Relaxed surfaces of MoMnO4 (C2/m)

Miller indices refer to the conventional cell with roughly a = 10.5 Å, b = 9.5 Å, c = 7.2 Å, beta = 106.3°. A slab's termination, or an adsorbate's site, needn't be the most stable one. Unless it was free, the lattice is the bulk crystal's, which may come from another functional.

A (001) slab (16 Mn, 16 Mo and 64 O atoms), relaxed in r2SCAN+U with the first 50 atoms held:
96
Lattice="9.5278 0 0 0 10.5314 0 0 0 28.6042" pbc="T T F"
Mo 4.764 0.996 10.099
Mo 0 6.262 10.099
O 0 1.806 10.496
O 3.315 1.859 10.542
O 6.212 1.859 10.542
O 1.449 7.124 10.542
O 4.764 7.072 10.496
O 8.079 7.124 10.542
Mn 1.748 3.231 10.748
Mn 7.779 3.231 10.748
Mn 3.016 8.497 10.748
Mn 6.512 8.497 10.748
O 3.315 4.604 10.954
O 6.212 4.604 10.954
O 0 4.656 11
O 1.449 9.869 10.954
O 4.764 9.922 11
O 8.079 9.869 10.954
Mo 0 0.201 11.396
Mo 4.764 5.466 11.396
O 1.459 3.043 12.876
O 8.069 3.043 12.876
O 3.305 8.309 12.876
O 6.223 8.309 12.876
O 0 0.422 13.142
O 4.764 5.688 13.142
Mn 0 4.66 13.244
Mn 4.764 9.926 13.244
O 3.372 0.981 13.449
O 6.156 0.981 13.449
O 1.392 6.246 13.449
O 8.136 6.246 13.449
Mo 2.383 2.214 14.188
Mo 7.145 2.214 14.188
Mo 2.381 7.48 14.188
Mo 7.147 7.48 14.188
O 3.372 3.447 14.926
O 6.156 3.447 14.926
O 1.392 8.713 14.926
O 8.136 8.713 14.926
Mn 4.764 5.033 15.131
Mn 0 10.299 15.131
O 0 4.006 15.233
O 4.764 9.271 15.233
O 1.459 1.385 15.499
O 8.069 1.385 15.499
O 3.305 6.651 15.499
O 6.223 6.651 15.499
Mo 0 4.227 16.979
Mo 4.764 9.493 16.979
O 1.378 5.019 6.089
O 8.143 5.024 6.092
O 3.379 10.288 6.093
O 6.142 10.287 6.088
Mn 4.761 1.383 6.375
O 3.365 2.981 6.445
O 6.162 2.977 6.449
Mn 9.526 6.649 6.375
O 8.126 8.245 6.442
O 1.396 8.244 6.451
Mo 2.408 4.217 7.254
Mo 7.119 4.214 7.257
Mo 2.354 9.481 7.258
Mo 7.17 9.48 7.252
O 1.363 0.213 7.989
O 8.163 0.212 7.98
O 3.398 5.484 7.979
O 6.128 5.474 7.992
Mn -0.001 1.75 8.339
Mn 4.765 7.015 8.34
O 4.764 0.795 8.367
O 9.527 6.06 8.367
O 1.462 3.335 8.549
O 8.069 3.332 8.549
O 6.223 8.597 8.547
O 3.303 8.602 8.552
O 4.767 5.085 17.415
O 3.302 10.346 17.45
O 9.526 10.351 17.416
O 1.46 5.083 17.45
O 8.064 5.075 17.451
O 6.226 10.343 17.451
Mn 1.764 1.262 17.554
Mn 7.769 1.254 17.555
Mn 3.004 6.522 17.556
Mn 6.527 6.524 17.554
O 0.004 2.588 17.761
O 4.764 7.853 17.761
O 3.284 2.561 18.032
O 6.254 2.561 18.03
O 1.489 7.83 18.033
O 8.046 7.823 18.031
Mo 4.769 3.47 18.379
Mo 0.001 8.735 18.38
O 4.769 3.901 20.016
O 9.526 9.166 20.017

A (001) slab (16 Mn, 16 Mo and 64 O atoms), relaxed in r2SCAN+U with the first 22 atoms held:
96
Lattice="9.5278 0 0 0 10.5314 0 0 0 28.6042" pbc="T T F"
O 4.769 3.901 6.089
O 9.526 9.166 6.088
Mo 4.769 3.47 7.726
Mo 0.001 8.735 7.725
O 3.284 2.561 8.073
O 6.254 2.561 8.074
O 1.489 7.83 8.071
O 8.046 7.823 8.073
O 0.004 2.588 8.344
O 4.764 7.853 8.344
Mn 7.769 1.254 8.549
Mn 3.004 6.522 8.548
Mn 1.764 1.262 8.551
Mn 6.527 6.524 8.551
O 1.46 5.083 8.654
O 4.767 5.085 8.689
O 8.064 5.075 8.653
O 3.302 10.346 8.655
O 6.226 10.343 8.654
O 9.526 10.351 8.689
Mo 0 4.227 9.126
Mo 4.764 9.493 9.126
O 1.469 1.368 10.649
O 8.063 1.367 10.646
O 3.299 6.633 10.646
O 6.233 6.634 10.649
O 0 4.053 10.881
Mn 4.766 5.013 10.941
O 4.764 9.319 10.881
Mn 0.002 10.278 10.94
O 3.378 3.431 11.183
O 6.154 3.43 11.174
O 1.39 8.696 11.173
O 8.143 8.697 11.183
Mo 7.139 2.214 11.946
Mo 2.375 7.48 11.946
Mo 2.391 2.214 11.952
Mo 7.155 7.48 11.952
O 3.38 0.988 12.698
O 6.148 0.988 12.69
O 1.384 6.254 12.69
O 8.144 6.254 12.698
Mn 0.001 4.655 12.871
Mn 4.765 9.921 12.871
O 0 0.403 12.955
O 4.763 5.669 12.955
O 8.063 3.054 13.248
O 3.299 8.32 13.248
O 1.466 3.055 13.252
O 6.229 8.321 13.252
Mo 0.002 0.217 14.702
Mo 4.766 5.483 14.702
O 9.527 4.668 15.134
O 4.763 9.934 15.134
O 3.32 4.635 15.178
O 6.215 4.639 15.173
O 1.45 9.904 15.174
O 8.083 9.902 15.177
Mn 1.745 3.276 15.413
Mn 7.783 3.271 15.406
Mn 3.019 8.537 15.405
Mn 6.508 8.541 15.413
O 3.305 1.899 15.504
O 6.215 1.903 15.502
O 1.452 7.168 15.502
O 8.07 7.165 15.504
O 0.001 1.834 15.592
O 4.765 7.099 15.592
Mo 4.762 1.053 15.96
Mo 9.525 6.319 15.96
O 1.455 3.347 17.583
O 8.071 3.345 17.577
O 3.307 8.612 17.576
O 6.219 8.612 17.584
O 4.763 0.889 17.698
O 9.526 6.155 17.698
Mn 9.526 1.755 17.754
Mn 4.762 7.02 17.754
O 1.366 0.227 18.113
O 8.16 0.229 18.131
O 3.395 5.497 18.132
O 6.129 5.49 18.112
Mo 2.401 4.242 18.87
Mo 7.12 4.24 18.859
Mo 2.356 9.506 18.859
Mo 7.165 9.507 18.87
Mn 4.759 1.423 19.714
O 3.356 3.015 19.693
O 6.162 3.014 19.68
Mn 9.523 6.689 19.714
O 1.398 8.28 19.679
O 8.12 8.28 19.694
O 1.367 5.064 20.017
O 8.148 5.066 20.009
O 3.385 10.331 20.009
O 6.132 10.331 20.017

A (001) slab with H added as an adsorbate (1 H, 16 Mn, 16 Mo and 64 O atoms, net moment 1 μB), relaxed in r2SCAN+U with the first 28 atoms held:
97
Lattice="9.5278 0 0 0 10.5314 0 0 0 28.6042" pbc="T T F"
O 1.378 5.019 6.089
O 8.143 5.024 6.092
O 3.379 10.288 6.093
O 6.142 10.287 6.088
Mn 4.761 1.383 6.375
O 3.365 2.981 6.445
O 6.162 2.977 6.448
Mn 9.526 6.649 6.375
O 8.126 8.245 6.442
O 1.396 8.244 6.451
Mo 2.408 4.217 7.254
Mo 7.119 4.214 7.257
Mo 2.354 9.481 7.258
Mo 7.17 9.48 7.252
O 1.363 0.213 7.988
O 8.163 0.212 7.979
O 3.398 5.484 7.978
O 6.128 5.474 7.992
Mn -0.001 1.75 8.339
Mn 4.765 7.015 8.34
O 4.764 0.795 8.367
O 9.527 6.06 8.367
O 1.462 3.335 8.549
O 8.069 3.332 8.549
O 6.223 8.597 8.546
O 3.303 8.602 8.552
Mo 4.764 0.996 10.099
Mo 0 6.262 10.099
O 3.299 1.836 10.539
O 9.526 1.79 10.516
O 1.456 7.116 10.548
O 4.755 7.056 10.5
O 8.076 7.127 10.534
O 6.207 1.868 10.554
Mn 1.743 3.225 10.694
Mn 7.789 3.228 10.712
Mn 3.019 8.496 10.706
Mn 6.514 8.5 10.688
O 3.334 4.566 10.885
O 6.232 4.603 10.938
O 1.446 9.851 10.922
O 0 4.632 10.965
O 4.772 9.898 10.963
O 8.079 9.858 10.963
Mo 0.007 0.174 11.409
Mo 4.763 5.433 11.373
O 1.467 3.024 12.847
O 6.214 8.266 12.827
O 8.097 3.033 12.879
O 3.317 8.321 12.87
O 4.723 5.627 13.119
O 0.04 0.363 13.154
Mn 4.797 9.889 13.244
Mn 0.026 4.621 13.262
O 8.187 6.231 13.343
O 6.216 0.917 13.387
O 3.443 0.986 13.365
O 1.426 6.204 13.372
Mo 2.424 2.181 14.123
Mo 2.394 7.432 14.138
Mo 7.187 7.442 14.1
Mo 7.164 2.162 14.152
O 8.151 8.685 14.846
O 3.377 3.418 14.899
O 6.148 3.36 14.914
O 1.397 8.62 14.935
Mn 4.785 4.965 15.119
Mn 0.033 10.222 15.2
O 0.066 4.169 15.325
O 4.87 9.401 15.297
O 1.517 1.315 15.416
O 3.334 6.598 15.437
O 6.262 6.571 15.383
O 8.108 1.349 15.455
Mo 0.028 4.257 17.087
Mo 4.86 9.469 17.057
O 4.793 5.034 17.361
O 0.076 10.364 17.411
Mn 1.789 1.206 17.493
Mn 7.884 1.201 17.543
Mn 6.535 6.441 17.463
Mn 3.044 6.472 17.505
O 8.036 4.982 17.578
O 1.417 5.203 17.642
O 3.346 10.245 17.57
O 6.302 10.295 17.61
O 4.828 7.784 17.721
O 0.098 2.58 17.761
O 8.035 7.748 17.806
H 2.269 8.888 17.821
O 3.36 2.485 17.894
O 6.325 2.513 17.954
O 1.74 8.083 18.006
Mo 4.827 3.398 18.299
Mo 9.396 8.708 18.465
O 4.791 3.788 19.945
O 9.385 9.152 20.096

A (001) slab with H added as an adsorbate (1 H, 16 Mn, 16 Mo and 64 O atoms, net moment 1 μB), relaxed in r2SCAN+U with the first 28 atoms held:
97
Lattice="9.5278 0 0 0 10.5314 0 0 0 28.6042" pbc="T T F"
O 1.378 5.019 6.089
O 8.143 5.024 6.092
O 3.379 10.288 6.093
O 6.142 10.287 6.088
Mn 4.761 1.383 6.375
O 3.365 2.981 6.445
O 6.162 2.977 6.448
Mn 9.526 6.649 6.375
O 8.126 8.245 6.442
O 1.396 8.244 6.451
Mo 2.408 4.217 7.254
Mo 7.119 4.214 7.257
Mo 2.354 9.481 7.258
Mo 7.17 9.48 7.252
O 1.363 0.213 7.988
O 8.163 0.212 7.979
O 3.398 5.484 7.978
O 6.128 5.474 7.992
Mn -0.001 1.75 8.339
Mn 4.765 7.015 8.34
O 4.764 0.795 8.367
O 9.527 6.06 8.367
O 1.462 3.335 8.549
O 8.069 3.332 8.549
O 6.223 8.597 8.546
O 3.303 8.602 8.552
Mo 4.764 0.996 10.099
Mo 0 6.262 10.099
O 3.298 1.832 10.544
O 9.525 1.79 10.515
O 1.453 7.122 10.545
O 4.757 7.056 10.501
O 8.074 7.12 10.539
O 6.204 1.873 10.553
Mn 1.746 3.225 10.695
Mn 7.79 3.23 10.709
Mn 3.019 8.5 10.703
Mn 6.516 8.498 10.69
O 3.338 4.564 10.886
O 6.235 4.607 10.945
O 1.451 9.858 10.942
O 8.084 9.855 10.947
O 0.005 4.632 10.965
O 4.776 9.897 10.963
Mo 0.004 0.175 11.413
Mo 4.764 5.435 11.378
O 6.227 8.272 12.838
O 1.466 3.017 12.851
O 8.094 3.039 12.874
O 3.329 8.314 12.863
O 4.72 5.63 13.123
O 0.01 0.361 13.159
Mn 4.797 9.889 13.246
Mn 0.024 4.621 13.263
O 6.21 0.919 13.366
O 3.433 0.973 13.384
O 1.428 6.2 13.351
O 8.189 6.237 13.367
Mo 2.414 2.174 14.134
Mo 7.156 2.161 14.14
Mo 2.389 7.431 14.123
Mo 7.179 7.441 14.122
O 3.367 3.408 14.913
O 6.133 3.355 14.897
O 1.388 8.627 14.901
O 8.139 8.672 14.898
Mn 4.772 4.958 15.117
Mn 0.016 10.216 15.202
O 0.073 4.171 15.326
O 4.891 9.394 15.299
O 1.495 1.311 15.421
O 8.089 1.343 15.447
O 3.314 6.597 15.431
O 6.246 6.559 15.391
Mo 0.022 4.259 17.089
Mo 4.851 9.472 17.06
O 4.769 5.027 17.366
O 0.05 10.347 17.419
Mn 1.756 1.202 17.506
Mn 7.853 1.212 17.532
Mn 6.504 6.43 17.471
Mn 3.027 6.478 17.502
O 3.334 10.257 17.541
O 8.03 4.991 17.564
O 6.285 10.297 17.633
O 1.409 5.194 17.657
O 4.797 7.791 17.726
H 2.209 8.892 17.731
O 0.07 2.581 17.763
O 3.308 2.494 17.924
O 6.281 2.501 17.945
O 7.977 7.741 17.895
O 1.698 8.085 17.952
Mo 4.791 3.392 18.307
Mo 9.371 8.691 18.487
O 4.779 3.789 19.952
O 9.415 9.126 20.12

A (001) slab with H added as an adsorbate (1 H, 16 Mn, 16 Mo and 64 O atoms, net moment 1 μB), relaxed in r2SCAN+U with the first 22 atoms held:
97
Lattice="9.5278 0 0 0 10.5314 0 0 0 28.6042" pbc="T T F"
O 4.769 3.901 6.089
O 9.526 9.166 6.088
Mo 4.769 3.47 7.726
Mo 0.001 8.735 7.725
O 3.284 2.561 8.073
O 6.254 2.561 8.074
O 1.489 7.83 8.071
O 8.046 7.823 8.073
O 0.004 2.588 8.344
O 4.764 7.853 8.344
Mn 7.769 1.254 8.549
Mn 3.004 6.522 8.548
Mn 1.764 1.262 8.551
Mn 6.527 6.524 8.551
O 1.46 5.083 8.654
O 4.767 5.085 8.689
O 8.064 5.075 8.653
O 3.302 10.346 8.655
O 6.226 10.343 8.654
O 9.526 10.351 8.689
Mo 0 4.227 9.126
Mo 4.764 9.493 9.126
O 8.064 1.368 10.641
O 3.302 6.634 10.645
O 1.466 1.37 10.65
O 6.234 6.63 10.65
O 0.002 4.053 10.881
Mn 4.764 5.012 10.943
O 4.765 9.317 10.881
Mn 0.001 10.278 10.939
O 3.376 3.433 11.185
O 6.152 3.429 11.166
O 1.391 8.696 11.17
O 8.142 8.695 11.182
Mo 7.14 2.216 11.94
Mo 2.377 7.482 11.944
Mo 2.391 2.215 11.954
Mo 7.157 7.477 11.952
O 3.38 0.984 12.692
O 6.151 0.99 12.687
O 1.389 6.254 12.688
O 8.148 6.252 12.698
Mn 0.01 4.655 12.871
Mn 4.77 9.921 12.869
O 9.512 0.397 12.953
O 4.761 5.66 12.963
O 8.063 3.063 13.238
O 3.3 8.324 13.246
O 1.47 3.053 13.26
O 6.23 8.315 13.254
Mo 9.518 0.216 14.7
Mo 4.771 5.487 14.711
O 9.527 4.671 15.131
O 4.773 9.933 15.128
O 3.335 4.636 15.207
O 6.224 4.651 15.189
O 1.447 9.916 15.174
O 8.08 9.89 15.185
Mn 1.755 3.274 15.434
Mn 7.786 3.277 15.386
Mn 3.012 8.546 15.394
Mn 6.505 8.534 15.416
O 3.329 1.896 15.485
O 6.23 1.902 15.489
O 1.442 7.175 15.502
O 8.067 7.157 15.517
O 9.511 1.836 15.58
O 4.761 7.105 15.599
Mo 4.778 1.053 15.952
Mo 9.526 6.314 15.967
O 1.481 3.316 17.553
O 8.035 3.369 17.571
O 6.206 8.631 17.592
O 3.295 8.658 17.553
O 4.779 0.904 17.696
Mn 0.021 1.79 17.739
O 9.52 6.149 17.709
Mn 4.71 7.039 17.765
O 1.35 0.244 18.136
O 8.147 0.273 18.116
O 6.082 5.5 18.163
O 3.236 5.664 18.19
Mo 2.479 4.205 18.883
Mo 7.106 4.251 18.864
Mo 2.353 9.522 18.856
Mo 7.156 9.55 18.856
Mn 4.748 1.41 19.718
O 3.284 2.882 19.743
O 6.151 3.03 19.687
Mn 9.507 6.779 19.669
O 1.404 8.287 19.679
O 8.119 8.33 19.685
O 8.194 5.042 20.011
O 3.395 10.311 20.016
O 6.139 10.365 20.024
O 1.316 5.081 20.231
H 0.549 4.539 20.471

A (001) slab with H added as an adsorbate (1 H, 16 Mn, 16 Mo and 64 O atoms, net moment 1 μB), relaxed in r2SCAN+U with the first 22 atoms held:
97
Lattice="9.5278 0 0 0 10.5314 0 0 0 28.6042" pbc="T T F"
O 4.769 3.901 6.089
O 9.526 9.166 6.088
Mo 4.769 3.47 7.726
Mo 0.001 8.735 7.725
O 3.284 2.561 8.073
O 6.254 2.561 8.074
O 1.489 7.83 8.071
O 8.046 7.823 8.073
O 0.004 2.588 8.344
O 4.764 7.853 8.344
Mn 7.769 1.254 8.549
Mn 3.004 6.522 8.548
Mn 1.764 1.262 8.551
Mn 6.527 6.524 8.551
O 1.46 5.083 8.654
O 4.767 5.085 8.689
O 8.064 5.075 8.653
O 3.302 10.346 8.655
O 6.226 10.343 8.654
O 9.526 10.351 8.689
Mo 0 4.227 9.126
Mo 4.764 9.493 9.126
O 8.065 1.368 10.64
O 3.302 6.633 10.645
O 6.235 6.629 10.649
O 1.467 1.37 10.651
O 0.002 4.053 10.881
Mn 4.765 5.012 10.943
O 4.764 9.316 10.88
Mn 0.002 10.279 10.94
O 3.376 3.433 11.188
O 6.152 3.428 11.163
O 1.391 8.696 11.17
O 8.143 8.695 11.181
Mo 7.139 2.216 11.938
Mo 2.377 7.481 11.944
Mo 2.392 2.213 11.956
Mo 7.159 7.476 11.95
O 3.381 0.982 12.693
O 6.151 0.988 12.683
O 1.389 6.254 12.689
O 8.15 6.251 12.696
Mn 0.012 4.653 12.872
Mn 4.771 9.921 12.868
O 9.51 0.397 12.955
O 4.762 5.657 12.965
O 8.062 3.063 13.237
O 3.3 8.322 13.246
O 1.47 3.049 13.262
O 6.23 8.313 13.25
Mo 9.516 0.217 14.702
Mo 4.77 5.486 14.713
O 9.526 4.671 15.129
O 4.773 9.931 15.127
O 3.334 4.634 15.208
O 6.222 4.651 15.196
O 1.446 9.919 15.177
O 8.079 9.887 15.184
Mn 1.755 3.27 15.442
Mn 7.786 3.276 15.385
Mn 3.008 8.547 15.39
Mn 6.502 8.533 15.412
O 3.328 1.894 15.488
O 6.229 1.902 15.48
O 1.438 7.177 15.506
O 8.062 7.154 15.508
O 9.504 1.836 15.583
O 4.759 7.105 15.6
Mo 4.78 1.052 15.951
Mo 9.521 6.314 15.964
O 1.463 3.312 17.544
O 3.3 8.66 17.55
O 8.029 3.379 17.571
O 6.207 8.628 17.588
O 4.791 0.904 17.693
Mn 0.026 1.799 17.743
O 9.505 6.148 17.706
Mn 4.706 7.039 17.761
O 1.345 0.233 18.149
O 8.139 0.283 18.105
O 6.056 5.492 18.18
O 3.2 5.675 18.167
Mo 7.158 9.553 18.847
Mo 2.472 4.205 18.866
Mo 7.102 4.251 18.868
Mo 2.36 9.518 18.86
Mn 4.761 1.408 19.717
O 3.313 2.895 19.701
O 6.17 3.021 19.701
Mn 9.516 6.788 19.663
O 1.426 8.275 19.688
O 8.133 8.34 19.673
O 8.189 5.052 20.01
O 3.404 10.313 20.013
O 6.143 10.36 20.021
O 1.282 5.037 20.212
H 0.474 4.53 20.388

A (001) slab with H added as an adsorbate (1 H, 16 Mn, 16 Mo and 64 O atoms, net moment 1 μB), relaxed in r2SCAN+U with the first 28 atoms held:
97
Lattice="9.5278 0 0 0 10.5314 0 0 0 28.6042" pbc="T T F"
O 1.378 5.019 6.089
O 8.143 5.024 6.092
O 3.379 10.288 6.093
O 6.142 10.287 6.088
Mn 4.761 1.383 6.375
O 3.365 2.981 6.445
O 6.162 2.977 6.448
Mn 9.526 6.649 6.375
O 8.126 8.245 6.442
O 1.396 8.244 6.451
Mo 2.408 4.217 7.254
Mo 7.119 4.214 7.257
Mo 2.354 9.481 7.258
Mo 7.17 9.48 7.252
O 1.363 0.213 7.988
O 8.163 0.212 7.979
O 3.398 5.484 7.978
O 6.128 5.474 7.992
Mn -0.001 1.75 8.339
Mn 4.765 7.015 8.34
O 4.764 0.795 8.367
O 9.527 6.06 8.367
O 1.462 3.335 8.549
O 8.069 3.332 8.549
O 6.223 8.597 8.546
O 3.303 8.602 8.552
Mo 4.764 0.996 10.099
Mo 0 6.262 10.099
O 0.001 1.79 10.505
O 1.452 7.127 10.537
O 4.766 7.061 10.504
O 8.072 7.12 10.538
O 3.309 1.847 10.552
O 6.215 1.854 10.555
Mn 1.748 3.231 10.698
Mn 7.784 3.228 10.703
Mn 3.021 8.497 10.707
Mn 6.51 8.499 10.7
O 3.322 4.586 10.908
O 6.219 4.592 10.909
O 8.087 9.854 10.936
O 0.003 4.632 10.966
O 1.452 9.861 10.95
O 4.766 9.901 10.967
Mo 0.002 0.18 11.402
Mo 4.769 5.435 11.376
O 1.465 3.013 12.847
O 8.07 3.016 12.852
O 3.322 8.298 12.859
O 6.214 8.297 12.853
O 9.52 0.388 13.15
O 4.768 5.622 13.121
Mn 0.006 4.63 13.249
O 1.386 6.246 13.345
O 8.143 6.236 13.334
Mn 4.77 9.883 13.274
O 3.366 0.932 13.419
O 6.18 0.924 13.424
Mo 2.38 2.171 14.149
Mo 2.377 7.44 14.132
Mo 7.161 7.436 14.124
Mo 7.161 2.167 14.153
O 3.384 3.378 14.898
O 6.152 3.369 14.905
O 8.146 8.649 14.906
O 1.401 8.657 14.92
Mn 4.77 4.95 15.12
Mn 0.004 10.22 15.134
O 0.015 4.182 15.231
O 4.774 9.311 15.315
O 3.294 6.559 15.412
O 6.245 6.558 15.407
O 1.448 1.346 15.47
O 8.094 1.35 15.48
Mo 0.007 4.236 17.024
Mo 4.776 9.348 17.08
O 4.771 4.923 17.34
O 0.011 10.25 17.369
Mn 1.814 1.082 17.498
Mn 7.723 1.089 17.505
O 7.947 4.859 17.546
Mn 2.998 6.356 17.489
Mn 6.546 6.356 17.482
O 1.588 4.87 17.56
O 3.31 10.161 17.613
O 6.245 10.157 17.612
O 4.775 7.661 17.74
O 1.486 7.694 17.941
O 8.077 7.676 17.925
O 3.295 2.395 17.99
O 6.242 2.395 18.004
O 0.01 2.459 18.092
Mo 4.766 3.327 18.326
Mo 0.01 8.602 18.301
H 0.006 2.639 19.042
O 9.527 9.004 19.947
O 4.758 3.78 19.959

A (001) slab with H added as an adsorbate (1 H, 16 Mn, 16 Mo and 64 O atoms, net moment 1 μB), relaxed in r2SCAN+U with the first 28 atoms held:
97
Lattice="9.5278 0 0 0 10.5314 0 0 0 28.6042" pbc="T T F"
O 1.378 5.019 6.089
O 8.143 5.024 6.092
O 3.379 10.288 6.093
O 6.142 10.287 6.088
Mn 4.761 1.383 6.375
O 3.365 2.981 6.445
O 6.162 2.977 6.448
Mn 9.526 6.649 6.375
O 8.126 8.245 6.442
O 1.396 8.244 6.451
Mo 2.408 4.217 7.254
Mo 7.119 4.214 7.257
Mo 2.354 9.481 7.258
Mo 7.17 9.48 7.252
O 1.363 0.213 7.988
O 8.163 0.212 7.979
O 3.398 5.484 7.978
O 6.128 5.474 7.992
Mn -0.001 1.75 8.339
Mn 4.765 7.015 8.34
O 4.764 0.795 8.367
O 9.527 6.06 8.367
O 1.462 3.335 8.549
O 8.069 3.332 8.549
O 6.223 8.597 8.546
O 3.303 8.602 8.552
Mo 4.764 0.996 10.099
Mo 0 6.262 10.099
O 3.3 1.839 10.537
O 9.522 1.792 10.506
O 1.452 7.121 10.548
O 4.757 7.057 10.505
O 8.073 7.119 10.538
O 6.208 1.868 10.553
Mn 1.747 3.229 10.694
Mn 7.787 3.232 10.711
Mn 3.021 8.495 10.71
Mn 6.509 8.495 10.693
O 3.333 4.571 10.902
O 6.23 4.603 10.93
O 1.45 9.857 10.918
O 8.083 9.851 10.93
O 0.004 4.632 10.965
O 4.771 9.898 10.964
Mo 0.003 0.172 11.388
Mo 4.767 5.435 11.382
O 1.456 3.006 12.842
O 6.222 8.267 12.838
O 8.085 3.046 12.881
O 3.309 8.316 12.874
O 0.014 0.367 13.135
O 4.751 5.624 13.128
O 3.437 0.988 13.347
Mn 0.029 4.621 13.265
Mn 4.787 9.89 13.256
O 6.217 0.919 13.373
O 1.434 6.198 13.374
O 8.201 6.244 13.361
Mo 2.413 2.168 14.118
Mo 7.182 7.439 14.117
Mo 7.162 2.158 14.151
Mo 2.391 7.43 14.15
O 6.137 3.337 14.929
O 3.368 3.405 14.885
O 1.374 8.608 14.946
O 8.127 8.681 14.9
Mn 4.775 4.952 15.128
Mn 0.017 10.219 15.132
O 0.094 4.115 15.308
O 4.814 9.43 15.29
O 1.527 1.266 15.412
O 3.327 6.585 15.437
O 6.264 6.559 15.394
O 8.101 1.326 15.45
Mo 0.074 4.217 17.073
Mo 4.982 9.501 17.053
O 4.811 4.997 17.353
O 0.054 10.291 17.389
Mn 1.829 1.168 17.482
Mn 7.87 1.227 17.55
Mn 3.095 6.512 17.534
Mn 6.522 6.483 17.481
O 8.109 5.001 17.555
O 1.513 5.089 17.599
O 0.114 2.525 17.748
O 4.819 7.747 17.747
O 3.454 2.354 17.8
O 3.211 10.037 17.789
O 6.408 10.278 17.752
O 8.147 7.712 17.878
O 6.382 2.55 18.018
O 1.602 7.883 18.111
H 2.726 9.235 18.086
Mo 4.834 3.368 18.285
Mo 0.01 8.685 18.354
O 4.689 3.75 19.927
O 9.388 9.104 19.984

A (001) slab with H added as an adsorbate (1 H, 16 Mn, 16 Mo and 64 O atoms, net moment 1 μB), relaxed in r2SCAN+U with the first 28 atoms held:
97
Lattice="9.5278 0 0 0 10.5314 0 0 0 28.6042" pbc="T T F"
O 1.378 5.019 6.089
O 8.143 5.024 6.092
O 3.379 10.288 6.093
O 6.142 10.287 6.088
Mn 4.761 1.383 6.375
O 3.365 2.981 6.445
O 6.162 2.977 6.448
Mn 9.526 6.649 6.375
O 8.126 8.245 6.442
O 1.396 8.244 6.451
Mo 2.408 4.217 7.254
Mo 7.119 4.214 7.257
Mo 2.354 9.481 7.258
Mo 7.17 9.48 7.252
O 1.363 0.213 7.988
O 8.163 0.212 7.979
O 3.398 5.484 7.978
O 6.128 5.474 7.992
Mn -0.001 1.75 8.339
Mn 4.765 7.015 8.34
O 4.764 0.795 8.367
O 9.527 6.06 8.367
O 1.462 3.335 8.549
O 8.069 3.332 8.549
O 6.223 8.597 8.546
O 3.303 8.602 8.552
Mo 4.764 0.996 10.099
Mo 0 6.262 10.099
O 0.003 1.793 10.505
O 3.303 1.842 10.545
O 6.211 1.865 10.547
O 1.456 7.116 10.543
O 4.763 7.057 10.507
O 8.077 7.125 10.544
Mn 1.748 3.233 10.698
Mn 7.786 3.231 10.703
Mn 3.02 8.494 10.704
Mn 6.51 8.497 10.698
O 3.333 4.576 10.91
O 6.228 4.601 10.933
O 1.445 9.851 10.922
O 8.077 9.86 10.934
O 0 4.632 10.965
O 4.77 9.898 10.963
Mo 0.002 0.175 11.389
Mo 4.769 5.437 11.389
O 1.462 3.03 12.858
O 8.077 3.026 12.862
O 3.313 8.296 12.856
O 6.216 8.286 12.852
O 0.011 0.378 13.135
O 4.753 5.621 13.136
Mn 0.005 4.621 13.264
Mn 4.769 9.879 13.258
O 3.382 0.946 13.366
O 6.161 0.94 13.371
O 1.391 6.212 13.373
O 8.154 6.219 13.367
Mo 2.396 2.161 14.132
Mo 7.142 2.159 14.136
Mo 2.37 7.438 14.133
Mo 7.169 7.44 14.129
O 3.387 3.36 14.92
O 6.149 3.357 14.922
O 1.382 8.65 14.907
O 8.148 8.663 14.897
Mn 4.768 4.961 15.139
Mn 0.006 10.224 15.133
O 0.002 4.102 15.306
O 4.77 9.389 15.307
O 1.476 1.305 15.43
O 8.065 1.306 15.434
O 3.294 6.597 15.427
O 6.248 6.592 15.42
Mo 0.004 4.187 17.072
Mo 4.771 9.472 17.071
O 4.771 5.051 17.282
O 0.009 10.283 17.382
Mn 1.755 1.193 17.502
Mn 7.79 1.19 17.505
Mn 3.041 6.43 17.519
Mn 6.499 6.43 17.514
O 1.466 5.008 17.59
O 8.07 5.004 17.593
O 3.312 10.309 17.587
O 6.231 10.308 17.587
O 0.007 2.496 17.751
O 4.772 7.795 17.753
O 1.496 7.755 17.949
O 8.052 7.751 17.938
O 3.22 2.544 18.078
O 6.322 2.542 18.077
Mo 4.772 3.378 18.244
Mo 0.007 8.646 18.316
O 4.778 4.52 19.803
O 0 9.038 19.966
H 4.779 4.066 20.653
